Relaxed structures from a DFT study of interstitial H near the interface of Hf0.5Zr0.5O2/SiO2 on Si(001)

They can include metastable forms and reference structures, such as a clean host or a free molecule. Learned potentials proposed many of the starting structures, and made any amorphous part.

A periodic cell (H5Hf17O130Si122Zr16, charge +1), relaxed in HSE06:
290
Lattice="10.8885 0 0 0 10.8885 0 1.0861 -0.355 38.0228" pbc="T T T"
O 2.889 2.706 0.137
O 8.336 8.098 0.209
Si 4.063 3.829 0.304
Si 9.477 9.251 0.283
Si 1.628 1.716 0.442
Si 2.027 7.051 0.393
Si 4.125 9.382 0.449
Si 7.216 6.965 0.525
Si 7.538 1.789 0.681
Si 9.197 3.562 0.662
Si 2.851 0.043 1.646
Si 0.263 8.141 1.562
Si 5.686 2.778 1.707
Si 3.052 5.452 1.723
Si 8.519 -0.009 1.765
Si 8.326 5.383 1.827
Si 5.654 8.189 1.77
Si 0.135 2.751 1.874
Si 4.285 1.37 3.014
Si 9.806 6.791 3.019
Si 1.547 9.525 3.022
Si 1.588 4.153 3.086
Si 4.362 6.791 3.144
Si 7.053 9.559 3.082
Si 9.82 1.284 3.222
Si 6.946 4.107 3.193
Si 5.65 0.021 4.409
Si 2.946 2.737 4.402
Si 2.932 8.18 4.399
Si 8.425 8.157 4.396
Si 8.374 2.7 4.455
Si 0.237 5.484 4.454
Si 0.284 10.829 4.524
Si 5.662 5.467 4.562
Si 1.628 1.371 5.813
Si 7.002 1.361 5.799
Si 4.268 4.079 5.824
Si 9.755 4.088 5.789
Si 1.587 6.842 5.797
Si 7.077 6.834 5.828
Si 4.302 9.536 5.78
Si 9.753 9.494 5.817
Si 8.381 -0.004 7.129
Si 0.231 2.727 7.148
Si 2.973 0.015 7.176
Si 5.656 2.728 7.153
Si 8.413 5.445 7.178
Si 2.927 5.471 7.15
Si 0.225 8.155 7.178
Si 5.68 8.19 7.155
Si 4.334 1.379 8.538
Si 9.733 1.362 8.49
Si 1.578 4.116 8.505
Si 7.017 4.081 8.51
Si 4.31 6.81 8.506
Si 1.587 9.528 8.511
Si 7.044 9.549 8.517
Si 9.762 6.806 8.55
Si 11.073 -0.021 9.838
Si 2.971 2.786 9.846
Si 5.712 0.027 9.881
Si 8.363 2.708 9.863
Si 5.665 5.446 9.869
Si 11.116 5.444 9.896
Si 2.967 8.183 9.868
Si 8.384 8.179 9.886
Si 1.576 1.382 11.079
Si 9.698 4.089 11.203
Si 1.6 6.825 11.227
Si 7.002 6.82 11.227
Si 4.369 9.539 11.207
Si 7.042 1.362 11.298
Si 4.332 4.108 11.28
Si 9.721 9.54 11.275
Si 2.983 0.092 12.407
Si 11.072 2.658 12.435
Si 2.982 5.521 12.61
Si 8.354 5.47 12.578
Si 5.695 8.185 12.636
Si 11.124 8.178 12.585
Si 8.344 -0.036 12.703
Si 5.691 2.734 12.664
Si 1.54 4.048 13.706
Si 1.683 9.614 13.748
Si 4.293 1.318 13.936
Si 9.795 1.332 13.934
Si 9.742 6.825 13.937
Si 7.026 4.132 14.027
Si 4.269 6.926 14.053
Si 7.014 9.485 14.156
Si 2.632 2.526 15.062
Si 10.946 5.187 15.065
Si 0.574 0.195 15.16
Si 8.736 2.981 15.188
Si 3.294 8.782 15.219
Si 5.108 10.404 15.237
Si 5.868 5.776 15.315
Si 8.249 7.857 15.467
O 1.579 1.401 15.605
O 9.854 4.092 15.675
O 7.074 6.774 15.775
H 0.843 5.808 16.154
O 3.049 3.349 16.403
O 8.174 2.222 16.524
H 5.385 -0.059 16.639
O 11.218 10.262 16.563
O 5.133 5.413 16.725
O 2.509 8.668 16.691
O 8.914 8.123 16.959
Si 1.301 9.377 17.528
Si 2.584 3.411 17.945
O 6.475 3.567 17.938
Si 7.865 2.746 18.016
O 10.037 5.951 17.998
O 1.068 4.017 18.084
Si 5.31 4.666 18.13
Si 9.798 7.541 18.195
O 11.238 8.272 18.227
O 9.222 3.514 18.509
O 2.648 1.931 18.565
O 3.822 4.228 18.633
Si 10.501 4.531 18.633
O 1.974 10.28 18.695
O 7.485 1.532 18.988
O 5.921 5.598 19.313
Si 2.05 0.786 19.507
O 9.037 7.779 19.643
O 11.432 1.274 19.894
O 6.644 10.124 20
O 10.714 4.773 20.215
Si 7.52 0.587 20.276
O 9.106 0.272 20.503
Si 6.353 5.233 20.825
O 2.917 0.636 20.861
Si 10.382 1.052 21.07
O 7.805 4.608 21.129
Si 9.2 8.026 21.236
Hf 5.986 8.831 21.307
O 5.268 4.196 21.475
O 6.327 6.701 21.533
O 10.356 8.993 21.641
O 7.05 1.262 21.661
O 3.249 5.809 21.719
Zr 9.713 4.507 21.815
O 10.026 2.44 21.909
O 4.142 8.285 21.963
O 7.842 8.589 22.036
O 9.333 6.628 22.107
O 2.829 3.203 22.195
Si 3.878 4.411 22.229
O 1.549 7.738 22.205
O 11.056 0.327 22.361
Si 3.013 7.23 22.428
O 5.445 10.276 22.617
Hf 3.101 1.094 22.758
O 11.267 4.833 23.179
Zr 0.693 9.278 23.157
Zr 7.566 6.662 23.348
O 2.594 10.027 23.314
Hf 6.567 0.894 23.545
O 4.851 1.938 23.594
O 1.579 1.874 23.763
O 3.834 4.624 23.891
O 6.449 5.046 23.88
Hf 10.425 1.598 23.954
O 8.397 2.02 24.037
O 8.839 4.915 23.98
O 3.33 7.237 24.102
O 5.865 7.636 24.109
Hf 1.833 3.877 24.204
Zr 4.437 9.234 24.163
O 11.46 7.886 24.725
O 10.627 -0.197 24.789
Zr 10.415 6.078 24.75
O 8.703 7.488 24.819
O 6.223 10.202 24.941
Hf 5.018 5.958 25.035
Zr 7.501 3.656 25.066
O 3.693 0.358 25.166
O 10.982 3.106 25.297
O 1.364 5.523 25.49
O 6.549 1.731 25.552
Zr 4.512 2.23 25.744
O 2.686 3.058 25.941
O 5.574 4.063 26
Hf 2.135 7.356 26.066
O 3.688 8.802 26.085
O 6.685 6.32 26.379
O 9.776 6.045 26.642
O 3.742 6.07 26.576
O 8.617 9.799 26.571
Zr 6.826 -0.204 26.794
Hf 8.289 7.626 26.815
Hf 10.532 10.477 26.826
O 1.266 9.164 26.946
O 1.456 0.821 26.951
O 7.971 3.775 26.98
Zr 3.019 10.503 26.978
O 9.931 1.507 27.12
Hf 0.915 2.759 27.177
O 4.698 0.954 27.412
O 6.519 8.855 27.626
Zr 6.478 4.978 27.93
O 1.867 6.902 28.111
O 9.956 7.967 28.083
O 7.256 1.198 28.229
O 10.374 3.958 28.267
Hf 8.869 2.542 28.438
O 2.228 3.782 28.388
O 4.905 3.711 28.543
Zr 3.332 5.503 28.56
O 8.018 6.212 28.596
Hf 9.955 5.915 28.771
O 5.183 6.447 28.917
O 10.594 10.375 28.932
O 2.746 9.734 28.986
Zr 11.685 8.55 29.057
Zr 5.572 1.911 29.235
O 0.851 1.906 29.475
O 7.298 3.544 29.484
Hf 5.77 8.367 29.453
O 5.396 10.501 29.7
O 3.716 1.537 29.971
O 11.042 6.957 30.186
Hf 2.326 2.99 30.274
O 9.163 1.893 30.378
O 2.864 5.106 30.447
O 7.369 8.254 30.468
Hf 3.617 10.39 30.605
Zr 10.865 0.509 30.654
O 9.532 4.659 30.868
O 4.436 8.513 30.989
O 11.701 9.385 30.983
O 5.876 2.482 31.342
Zr 7.918 3.338 31.395
O 1.938 0.85 31.676
O 1.049 3.685 31.759
Si 7.713 8.403 32.029
O 3.504 3.4 32.136
Si 10.574 4.487 32.085
O 7.067 4.952 32.185
Hf 11.155 7.859 32.231
O 2.392 7.218 32.331
O 9.167 7.842 32.284
O 9.893 0.223 32.436
O 7.508 9.954 32.452
Si 4.799 2.587 32.564
Zr 2.5 5.194 32.562
O 11.223 5.812 32.719
O 3.183 9.834 32.776
O 4.237 1.1 32.916
O 7.762 1.682 32.853
O 6.513 7.611 32.863
Hf 4.051 7.964 33.041
Si 8.47 0.17 33.123
Si 2.718 0.466 33.067
O 4.745 5.964 33.062
O 9.779 3.573 33.199
Si 6.384 5.97 33.214
H 7.051 1.893 33.477
O 5.492 3.211 33.91
O 11.155 8.723 34.015
O 1.928 0.788 34.397
O 2.456 5.235 34.51
O 7.199 5.837 34.612
O 8.294 0.025 34.724
Si 10.021 3.427 34.861
O 3.419 7.649 34.894
O 11.552 2.892 35.188
O 9.267 7.447 35.34
O 8.853 2.447 35.37
O 3.529 2.505 35.396
O 9.623 4.885 35.407
Si 1.987 1.941 35.548
Si 5.148 2.754 35.474
Si 2.46 6.488 35.54
Si 10.752 8.142 35.461
O 6.277 1.545 35.573
Si 8.49 6.052 35.597
Si 7.879 1.208 35.76
O 11.836 6.996 35.8
O 5.489 3.753 36.703
O 10.807 9.219 36.7
O 1.913 1.251 37.002
O 2.89 5.924 36.994
O 7.867 5.999 37.087
O 8.173 0.775 37.25
H 10.722 3.589 37.326
H 5.857 9.601 37.259
O 4.128 7.899 37.986

A periodic cell (H5Hf17O130Si122Zr16, net moment 1 μB), relaxed in HSE06:
290
Lattice="10.8885 0 0 0 10.8885 0 1.0861 -0.355 38.0228" pbc="T T T"
O 2.826 2.744 0.163
O 8.297 8.153 0.214
Si 9.42 9.321 0.239
Si 4.009 3.855 0.303
Si 1.595 1.719 0.43
Si 7.444 2.126 0.368
Si 1.986 7.087 0.375
Si 4.108 9.404 0.436
Si 7.205 6.986 0.496
Si 9.309 3.637 0.656
Si 0.213 8.192 1.548
Si 2.832 0.06 1.636
Si 8.432 0.112 1.663
Si 5.609 2.785 1.702
Si 3.013 5.492 1.72
Si 8.322 5.407 1.801
Si 5.637 8.206 1.75
Si 0.159 2.762 1.902
Si 4.254 1.374 3.024
Si 9.777 6.825 3.005
Si 1.517 9.55 3.006
Si 7.038 9.617 3.022
Si 6.924 4.118 3.14
Si 1.586 4.181 3.098
Si 4.335 6.825 3.129
Si 9.753 1.318 3.176
Si 5.63 0.03 4.4
Si 8.336 2.73 4.435
Si 2.931 2.761 4.411
Si 0.209 5.51 4.442
Si 2.903 8.207 4.39
Si 8.399 8.202 4.366
Si 0.231 -0.032 4.484
Si 5.64 5.485 4.526
Si 1.583 1.391 5.789
Si 6.978 1.381 5.784
Si 4.261 4.102 5.815
Si 9.723 4.112 5.771
Si 1.563 6.862 5.786
Si 7.049 6.862 5.796
Si 9.728 9.519 5.8
Si 4.277 9.554 5.771
Si 8.356 0.017 7.117
Si 5.639 2.746 7.147
Si 11.088 2.75 7.134
Si 2.907 5.49 7.138
Si 5.653 8.204 7.141
Si 2.938 0.036 7.156
Si 8.385 5.474 7.157
Si 11.089 8.177 7.165
Si 4.304 1.397 8.522
Si 9.708 1.381 8.479
Si 1.555 4.133 8.489
Si 6.998 4.103 8.499
Si 4.288 6.826 8.497
Si 9.737 6.826 8.536
Si 1.564 9.547 8.5
Si 7.02 9.564 8.503
Si 11.05 -0.003 9.828
Si 2.946 2.803 9.835
Si 5.685 0.042 9.867
Si 8.343 2.727 9.855
Si 5.642 5.461 9.861
Si 11.092 5.461 9.883
Si 2.945 8.199 9.858
Si 8.36 8.195 9.876
Si 1.555 1.397 11.071
Si 9.681 4.102 11.197
Si 1.579 6.839 11.216
Si 6.982 6.832 11.22
Si 4.349 9.552 11.2
Si 7.019 1.377 11.285
Si 4.31 4.122 11.271
Si 9.699 9.555 11.264
Si 2.962 0.104 12.398
Si 11.055 2.671 12.432
Si 2.961 5.535 12.602
Si 8.333 5.479 12.572
Si 5.676 8.196 12.631
Si 11.102 8.191 12.575
Si 8.323 -0.022 12.692
Si 5.669 2.747 12.655
Si 1.526 4.058 13.705
Si 1.664 9.623 13.741
Si 4.273 1.328 13.927
Si 9.777 1.339 13.926
Si 9.725 6.833 13.928
Si 7.007 4.139 14.024
Si 4.252 6.934 14.049
Si 7 9.494 14.151
Si 2.618 2.535 15.063
Si 10.927 5.196 15.06
Si 0.555 0.2 15.158
Si 8.717 2.983 15.187
Si 3.277 8.791 15.212
Si 5.091 10.414 15.227
Si 5.85 5.782 15.317
Si 8.238 7.863 15.464
O 1.558 1.411 15.59
O 9.832 4.1 15.658
O 7.056 6.785 15.76
H 0.822 5.818 16.149
O 3.041 3.341 16.407
O 8.167 2.215 16.52
H 5.366 -0.046 16.628
O 11.208 10.271 16.561
O 5.124 5.42 16.728
O 2.494 8.678 16.681
O 8.909 8.115 16.951
Si 1.292 9.387 17.532
O 6.47 3.564 17.912
Si 7.859 2.741 18.018
Si 2.579 3.404 17.955
O 10.039 5.947 17.995
O 1.063 4.012 18.077
Si 5.31 4.664 18.135
Si 9.791 7.536 18.196
O 11.228 8.275 18.216
O 9.219 3.511 18.492
O 2.649 1.926 18.576
O 3.82 4.226 18.629
Si 10.498 4.527 18.643
O 1.975 10.284 18.692
O 7.47 1.532 18.989
O 5.931 5.586 19.312
Si 2.061 0.779 19.532
O 9.025 7.776 19.633
O 11.443 1.265 19.911
O 6.648 10.113 19.996
O 10.716 4.762 20.217
Si 7.524 0.576 20.278
O 9.115 0.269 20.472
Si 6.374 5.224 20.829
O 2.932 0.618 20.875
Si 10.381 1.039 21.08
O 7.822 4.582 21.108
Si 9.207 8.018 21.231
Hf 5.999 8.827 21.323
O 5.284 4.19 21.472
O 6.362 6.698 21.523
O 10.385 8.968 21.604
O 7.067 1.239 21.667
O 3.262 5.786 21.712
Zr 9.724 4.49 21.836
O 10.032 2.428 21.91
O 4.155 8.261 21.933
O 7.863 8.598 22.041
O 9.332 6.615 22.089
O 2.86 3.175 22.202
Si 3.896 4.394 22.237
O 1.564 7.715 22.191
O 11.029 0.297 22.369
Si 3.028 7.211 22.419
O 5.429 10.281 22.614
Hf 3.14 1.067 22.79
O 11.287 4.806 23.18
Zr 0.699 9.248 23.153
O 2.593 9.995 23.304
Zr 7.588 6.659 23.361
Hf 6.585 0.877 23.563
O 4.886 1.944 23.604
O 1.593 1.841 23.751
O 3.847 4.618 23.892
O 6.471 5.04 23.864
Hf 10.44 1.57 23.976
O 8.413 2 24.034
O 8.859 4.896 23.966
O 3.35 7.226 24.088
O 5.883 7.63 24.097
Hf 1.851 3.846 24.216
Zr 4.445 9.221 24.167
O 11.475 7.849 24.71
O 10.636 -0.232 24.788
Zr 10.431 6.042 24.775
O 8.728 7.462 24.829
O 6.247 10.18 24.932
Hf 5.044 5.943 25.036
O 3.718 0.336 25.122
Zr 7.511 3.638 25.065
O 11.008 3.081 25.302
O 1.391 5.497 25.49
O 6.576 1.705 25.561
Zr 4.541 2.209 25.767
O 2.71 3.025 25.941
O 5.589 4.038 25.974
Hf 2.155 7.331 26.061
O 3.708 8.782 26.075
O 6.709 6.279 26.372
O 3.763 6.054 26.562
O 8.632 9.761 26.58
O 9.795 6.008 26.651
Zr 6.837 -0.243 26.805
Hf 8.31 7.587 26.837
Hf 10.541 10.452 26.835
O 1.472 0.788 26.919
O 1.276 9.13 26.929
O 7.991 3.756 26.963
Zr 3.032 10.479 26.968
O 9.948 1.477 27.116
Hf 0.935 2.725 27.207
O 4.716 0.901 27.394
O 6.53 8.812 27.616
Zr 6.503 4.929 27.944
O 1.902 6.882 28.102
O 9.967 7.922 28.101
O 7.279 1.149 28.227
O 10.395 3.927 28.256
O 2.251 3.769 28.387
Hf 8.88 2.514 28.451
O 4.919 3.664 28.505
Zr 3.358 5.478 28.554
O 8.032 6.171 28.595
Hf 9.964 5.867 28.814
O 5.208 6.407 28.903
O 2.78 9.706 28.946
O 10.623 10.335 28.925
Zr 11.716 8.518 29.045
Zr 5.613 1.889 29.263
O 0.924 1.87 29.434
Hf 5.776 8.335 29.449
O 7.301 3.465 29.475
O 5.411 10.466 29.696
O 3.745 1.502 29.961
O 11.079 6.935 30.186
O 9.262 1.873 30.333
Hf 2.366 2.962 30.277
O 2.917 5.09 30.443
O 7.379 8.182 30.441
Hf 3.619 10.363 30.588
Zr 10.891 0.487 30.652
O 9.559 4.659 30.818
O 4.432 8.48 30.969
O 0.907 9.359 30.957
O 5.85 2.507 31.327
Zr 7.928 3.245 31.48
O 1.974 0.852 31.68
O 1.07 3.69 31.724
Si 10.594 4.501 32.036
Si 7.724 8.406 31.999
O 3.514 3.374 32.151
O 7.093 4.939 32.171
Hf 11.175 7.861 32.211
O 2.417 7.21 32.333
O 9.187 7.859 32.259
O 7.476 9.959 32.342
O 9.887 0.109 32.358
Si 4.84 2.594 32.604
Zr 2.529 5.181 32.551
O 7.819 1.706 32.7
O 11.246 5.815 32.695
O 6.533 7.601 32.846
O 3.229 9.839 32.765
Si 8.409 0.24 32.989
O 4.274 1.113 32.974
O 4.759 5.962 33.042
Hf 4.08 7.957 33.027
Si 2.763 0.472 33.071
O 9.802 3.596 33.156
Si 6.403 5.953 33.187
O 5.445 3.296 33.946
O 11.194 8.712 34.002
O 1.946 0.772 34.396
O 2.459 5.237 34.507
O 8.228 0.023 34.601
O 7.205 5.839 34.599
Si 10.016 3.414 34.81
O 3.439 7.649 34.892
O 11.546 2.881 35.17
O 8.861 2.423 35.286
O 9.288 7.433 35.323
O 3.513 2.506 35.434
O 9.623 4.864 35.396
Si 10.764 8.14 35.435
Si 1.979 1.934 35.538
Si 5.137 2.778 35.477
Si 2.469 6.495 35.523
Si 7.848 1.199 35.64
O 6.243 1.572 35.63
Si 8.5 6.041 35.568
O 11.851 7.011 35.816
O 5.437 3.789 36.724
O 10.793 9.234 36.667
O 1.875 1.248 37.004
O 2.888 5.938 36.992
O 8.236 0.719 37.133
O 7.874 6.021 37.064
H 5.836 9.625 37.249
H 10.86 3.736 37.352
H 8.075 3.079 37.698
O 4.092 7.935 37.989

A periodic cell (H5Hf17O130Si122Zr16, charge -1), relaxed in HSE06:
290
Lattice="10.8885 0 0 0 10.8885 0 1.0861 -0.355 38.0228" pbc="T T T"
O 2.905 2.69 0.209
Si 4.074 3.824 0.285
Si 2.086 7.025 0.345
O 8.418 8.171 0.282
Si 9.576 9.312 0.329
Si 4.179 9.378 0.438
Si 1.659 1.671 0.452
Si 7.332 6.983 0.49
Si 7.58 1.796 0.601
Si 9.265 3.549 0.661
Si 0.335 8.124 1.557
Si 2.908 0.026 1.658
Si 5.734 2.777 1.665
Si 3.088 5.443 1.719
Si 5.716 8.167 1.734
Si 8.549 0.024 1.763
Si 8.396 5.381 1.818
Si 0.177 2.722 1.892
Si 4.345 1.369 2.999
Si 9.868 6.786 3.017
Si 1.605 9.503 3.026
Si 1.63 4.141 3.082
Si 4.412 6.784 3.123
Si 7.096 9.553 3.058
Si 9.846 1.284 3.241
Si 6.992 4.102 3.164
Si 5.694 0.008 4.398
Si 2.993 2.726 4.392
Si 2.988 8.166 4.4
Si 8.47 8.151 4.379
Si 8.406 2.704 4.459
Si 0.282 5.47 4.456
Si 5.705 5.455 4.543
Si 0.321 10.809 4.516
Si 1.665 1.358 5.8
Si 7.039 1.351 5.794
Si 4.311 4.07 5.814
Si 9.791 4.084 5.791
Si 1.633 6.828 5.795
Si 7.116 6.825 5.813
Si 4.346 9.529 5.778
Si 9.791 9.48 5.814
Si 8.417 -0.016 7.125
Si 0.267 2.712 7.142
Si 5.689 2.715 7.149
Si 2.967 5.456 7.149
Si 5.719 8.177 7.149
Si 3.005 0.003 7.171
Si 8.445 5.438 7.175
Si 0.262 8.139 7.174
Si 9.766 1.349 8.488
Si 4.361 1.369 8.535
Si 1.61 4.101 8.502
Si 7.047 4.07 8.507
Si 4.345 6.798 8.503
Si 9.793 6.795 8.549
Si 1.619 9.517 8.508
Si 7.078 9.537 8.515
Si 11.102 -0.036 9.838
Si 2.997 2.771 9.848
Si 5.738 0.013 9.877
Si 8.391 2.694 9.861
Si 5.692 5.431 9.87
Si 11.142 5.426 9.894
Si 2.995 8.168 9.865
Si 8.413 8.165 9.887
Si 1.599 1.369 11.085
Si 9.722 4.073 11.205
Si 1.625 6.809 11.223
Si 7.027 6.805 11.229
Si 4.392 9.529 11.205
Si 7.065 1.349 11.296
Si 4.356 4.095 11.282
Si 9.747 9.526 11.276
Si 3.004 0.076 12.413
Si 11.091 2.641 12.442
Si 8.371 5.449 12.582
Si 3 5.506 12.612
Si 5.712 8.171 12.633
Si 11.145 8.157 12.584
Si 8.363 -0.052 12.701
Si 5.711 2.718 12.667
Si 1.558 4.034 13.713
Si 1.699 9.596 13.749
Si 4.309 1.306 13.944
Si 9.806 1.316 13.938
Si 9.759 6.805 13.937
Si 7.038 4.116 14.037
Si 4.282 6.919 14.053
Si 7.029 9.468 14.153
Si 2.643 2.51 15.075
Si 10.958 5.168 15.074
Si 0.581 0.171 15.161
Si 8.741 2.956 15.203
Si 3.304 8.773 15.233
Si 5.126 10.389 15.241
Si 5.87 5.764 15.32
Si 8.263 7.839 15.463
O 1.591 1.375 15.588
O 9.865 4.069 15.665
O 7.085 6.756 15.764
H 0.855 5.789 16.161
O 3.034 3.321 16.422
O 8.179 2.193 16.532
H 5.413 -0.075 16.64
O 11.225 10.244 16.56
O 5.111 5.421 16.717
O 2.518 8.667 16.699
O 8.931 8.113 16.94
Si 1.306 9.371 17.549
O 6.466 3.574 17.868
Si 7.844 2.739 18.023
Si 2.567 3.392 17.971
O 10.035 5.939 17.984
O 1.052 4.005 18.089
Si 5.3 4.662 18.126
Si 9.795 7.527 18.199
O 11.24 8.254 18.218
O 9.204 3.508 18.493
O 2.631 1.918 18.596
O 3.813 4.219 18.624
Si 10.484 4.523 18.656
O 1.971 10.279 18.704
O 7.414 1.55 18.997
O 5.918 5.584 19.297
Si 2.037 0.774 19.558
O 9.006 7.778 19.613
O 11.41 1.252 19.907
O 6.594 10.125 19.992
O 10.688 4.772 20.224
Si 7.476 0.582 20.284
O 9.072 0.283 20.445
Si 6.333 5.238 20.829
O 2.897 0.619 20.902
Si 10.334 1.048 21.073
O 7.775 4.586 21.1
Si 9.163 8.03 21.218
Hf 5.942 8.849 21.337
O 5.228 4.212 21.457
O 6.318 6.717 21.503
O 10.341 8.983 21.578
O 7.03 1.236 21.676
O 3.203 5.802 21.692
Zr 9.677 4.503 21.845
O 9.982 2.442 21.888
O 4.09 8.276 21.87
O 7.823 8.616 22.022
O 9.278 6.626 22.067
O 2.814 3.187 22.198
Si 3.84 4.415 22.228
O 1.503 7.728 22.174
O 10.962 0.307 22.367
Si 2.973 7.234 22.394
O 5.368 10.302 22.623
Hf 3.094 1.083 22.828
Zr 11.526 9.258 23.148
O 11.231 4.828 23.172
O 2.529 9.998 23.298
Zr 7.541 6.685 23.354
Hf 6.532 0.895 23.582
O 4.847 1.978 23.604
O 1.523 1.863 23.736
O 6.417 5.07 23.84
O 3.787 4.652 23.877
Hf 10.376 1.586 23.977
O 8.353 2.028 24.022
O 8.804 4.916 23.952
O 3.301 7.261 24.061
O 5.83 7.667 24.061
Hf 1.795 3.867 24.214
Zr 4.377 9.25 24.173
O 11.412 7.856 24.696
O 10.561 -0.218 24.772
Zr 10.368 6.05 24.791
O 8.678 7.487 24.813
Hf 4.988 5.974 25.015
O 6.167 10.207 24.953
O 3.643 0.374 25.08
Zr 7.448 3.663 25.062
O 10.94 3.111 25.29
O 1.333 5.515 25.49
O 6.524 1.731 25.565
Zr 4.485 2.235 25.775
O 2.655 3.037 25.91
O 5.526 4.067 25.942
Hf 2.088 7.357 26.06
O 3.639 8.816 26.069
O 6.651 6.301 26.341
O 3.7 6.09 26.531
O 8.55 9.799 26.562
O 9.721 6.024 26.657
Zr 6.747 -0.224 26.837
Hf 8.24 7.622 26.825
Hf 10.457 10.484 26.831
O 1.388 0.816 26.871
O 1.194 9.155 26.906
O 7.93 3.79 26.954
Zr 2.936 10.505 26.962
O 9.864 1.514 27.107
Hf 0.852 2.746 27.214
O 4.647 0.897 27.368
O 6.5 8.807 27.626
Zr 6.434 4.951 27.929
O 1.835 6.912 28.087
O 9.883 7.95 28.084
O 7.208 1.189 28.22
O 2.207 3.748 28.335
O 10.319 3.969 28.285
O 4.858 3.668 28.448
Hf 8.812 2.543 28.474
Zr 3.279 5.48 28.525
O 7.931 6.242 28.598
Hf 9.864 5.905 28.837
O 5.144 6.397 28.878
O 2.665 9.769 28.924
O 10.533 10.361 28.896
Zr 11.622 8.543 29.051
Zr 5.535 1.919 29.259
O 11.715 1.883 29.381
O 7.229 3.518 29.471
Hf 5.773 8.3 29.466
O 5.383 10.478 29.653
O 3.665 1.529 29.926
O 10.96 6.974 30.184
O 9.174 1.887 30.333
Hf 2.244 2.989 30.276
O 2.725 5.096 30.352
Hf 3.589 10.39 30.539
Zr 10.804 0.508 30.64
O 7.291 8.196 30.596
O 4.348 8.481 30.847
O 9.414 4.681 30.901
O 11.65 9.401 30.938
O 5.765 2.521 31.3
Zr 7.81 3.291 31.507
O 1.856 0.899 31.675
O 0.935 3.727 31.669
O 3.401 3.386 32.098
Si 10.503 4.546 32.089
Si 7.622 8.4 32.164
O 9.768 0.079 32.311
O 6.956 4.878 32.325
Hf 11.096 7.945 32.28
O 2.211 7.357 32.362
O 9.102 7.921 32.422
Zr 2.481 5.303 32.483
O 4.338 6.006 32.493
O 7.339 9.95 32.544
Si 4.726 2.625 32.562
O 3.185 9.85 32.622
O 7.754 1.731 32.723
O 11.119 5.887 32.706
O 4.194 1.129 32.913
Hf 4.057 7.877 32.895
Si 8.338 0.265 33.024
Si 2.704 0.45 33.015
O 6.461 7.521 32.996
O 9.819 3.625 33.274
Si 6.613 5.904 33.52
O 5.354 3.265 33.92
O 11.275 8.875 34.05
O 1.983 0.667 34.416
O 7.974 5.871 34.405
O 2.421 5.264 34.485
H 5.578 5.688 34.512
O 8.346 0.154 34.658
O 3.685 7.566 34.841
Si 10.131 3.437 34.892
O 11.595 2.749 35.217
O 8.861 2.606 35.441
O 3.532 2.43 35.483
Si 5.133 2.763 35.454
Si 2.649 6.495 35.491
O 9.618 7.52 35.537
Si 11.027 8.317 35.523
O 6.285 1.609 35.623
Si 2.022 1.82 35.559
O 10.067 4.895 35.584
Si 8.943 6.077 35.638
Si 7.898 1.316 35.676
O 1.286 7.263 35.908
O 5.447 3.777 36.708
O 10.98 9.369 36.798
O 1.95 1.145 37.038
O 3.042 5.873 36.962
O 8.1 6.004 37.04
O 8.228 0.819 37.175
H 5.906 9.616 37.259
H 10.879 3.581 37.368
O 4.171 7.904 37.998
